Relaxed surfaces of Y2SeIn2Te3 (R3m)

Miller indices refer to the conventional cell with roughly a = 4.4 Å, c = 47.2 Å. A slab's termination, or an adsorbate's site, needn't be the most stable one. Unless it was free, the lattice is the bulk crystal's, which may come from another functional.

A (0001) slab (4 In, 2 Se, 6 Te and 4 Y atoms), relaxed in r2SCAN with the first 6 atoms held:
16
Lattice="4.3442 0 0 0 7.5244 0 0 0 31.2868" pbc="T T F"
Te 0 0 13.487
Te 2.172 3.762 13.487
In 2.172 1.254 15.838
In 0 5.016 15.838
Te 0 2.508 18.073
Te 2.172 6.27 18.073
In 0 7.43 8.011
Te 2.172 1.265 9.879
Te 0 4.994 9.914
Y 0 2.514 11.718
Y 2.172 6.265 11.669
Y 2.172 3.778 19.885
Y 0 7.505 19.912
Se 2.172 1.319 21.417
Se 0 4.966 21.358
In 0 2.653 23.186

A (11-20) slab (10 In, 5 Se, 15 Te and 10 Y atoms), relaxed in r2SCAN:
40
Lattice="7.5244 0 0 2.5081 15.9868 0 0 0 23.9884" pbc="T T F"
Te 2.761 9.388 7.423
Te 4.907 14.358 7.432
In 7.116 12.198 7.454
Te 7.475 6.002 7.553
In 2.226 3.924 7.671
Se 5.273 1.492 7.905
Y 5.106 7.735 7.935
Y 10.028 15.976 8.079
In 3.733 11.704 9.475
Y 1.364 7.818 9.675
In 6.271 3.568 9.782
Te 3.799 5.88 9.836
Te 6.372 9.622 9.8
Te 8.734 13.938 9.782
Y 6.302 15.924 9.783
Se 1.293 1.457 9.977
Se 5.048 1.299 11.994
In 2.331 3.766 11.994
Te 7.638 6.149 11.994
Y 5.09 7.81 11.994
Te 2.587 9.556 11.994
In 7.452 11.868 11.994
Te 5.015 14.07 11.994
Y 2.503 15.835 11.994
Se 1.293 1.457 14.012
In 6.271 3.568 14.206
Te 3.799 5.88 14.152
Te 6.372 9.622 14.189
Te 8.734 13.938 14.206
Y 6.302 15.924 14.206
Y 1.364 7.818 14.313
In 3.733 11.704 14.514
Y 10.028 15.976 15.909
Se 5.273 1.492 16.083
Y 5.106 7.735 16.053
In 2.226 3.924 16.317
Te 7.475 6.002 16.435
In 7.116 12.198 16.534
Te 2.761 9.388 16.566
Te 4.907 14.358 16.556

A (0001) slab (2 In, 1 Se, 3 Te and 2 Y atoms), relaxed in r2SCAN with the first 3 atoms held:
8
Lattice="4.3442 0 0 -2.1721 3.7622 0 0 0 29.0262" pbc="T T F"
Y 0 2.508 11.711
Te 0 0 13.487
In 2.172 1.254 15.838
In 0 0 7.776
Te 2.172 1.254 9.77
Te 0 2.508 17.715
Y 0 0 19.76
Se 2.172 1.254 20.97

A (0 1 -1 11) slab (8 In, 4 Se, 12 Te and 8 Y atoms), relaxed in r2SCAN with the first 12 atoms held:
32
Lattice="4.3442 0 0 2.1721 21.1156 0 0 0 26.1661" pbc="T T F"
Te 2.172 5.962 11.013
Y 4.344 8.159 11.252
Te 2.172 10.323 11.463
In 4.344 12.922 12.05
Te 2.172 15.433 12.56
Y 4.344 17.645 12.812
Se 2.172 19.573 12.819
In 2.172 0.988 13.347
Te 4.344 3.504 13.861
Y 2.172 5.701 14.101
Te 4.344 7.865 14.312
In 2.172 10.464 14.898
In 2.172 6.237 7.883
Te 4.344 8.53 8.097
Te 4.344 12.802 8.431
Y 2.172 10.776 8.558
In 2.172 15.448 9.249
Te 4.344 18.018 9.626
Se 2.172 0.892 10.149
Y 2.172 20.116 10.169
In 4.344 3.158 10.396
Te 4.344 13.034 15.216
Se 4.344 17.18 15.597
Y 2.172 15.289 15.71
In 2.172 19.742 16.32
Y 4.344 3.15 16.804
Te 2.172 1.038 16.946
Te 2.172 5.277 17.148
In 4.344 8.077 17.81
Y 4.344 12.729 18.131
Te 2.172 10.492 18.173
Se 2.172 14.509 18.396

A (01-18) slab (8 In, 4 Se, 12 Te and 8 Y atoms), relaxed in r2SCAN with the first 16 atoms held:
32
Lattice="4.3442 0 0 0 18.874 0 0 0 25.2286" pbc="T T F"
Se 2.172 12.773 10.837
Te 2.172 3.424 10.892
Y 0 1.252 11.01
In 0 15.354 10.976
In 0 6.082 11.079
Y 0 10.866 11.121
Te 2.172 17.919 11.105
Te 2.172 8.641 11.205
Se 0 10.773 14.023
Te 0 1.424 14.079
In 2.172 13.354 14.163
Y 2.172 18.127 14.197
In 2.172 4.082 14.266
Y 2.172 8.866 14.307
Te 0 15.919 14.292
Te 0 6.642 14.392
Te 0 5.506 7.69
In 2.172 8.169 7.838
In 2.172 17.421 7.78
Te 0 1.208 7.884
Se 0 14.829 7.94
Y 2.172 3.421 7.967
Te 0 10.788 7.972
Y 2.172 12.999 8.138
Se 2.172 8.707 17.174
Y 0 15.996 17.22
Y 0 6.808 17.288
In 0 11.365 17.339
Te 2.172 18.155 17.318
In 0 2.104 17.464
Te 2.172 13.873 17.537
Te 2.172 4.668 17.656
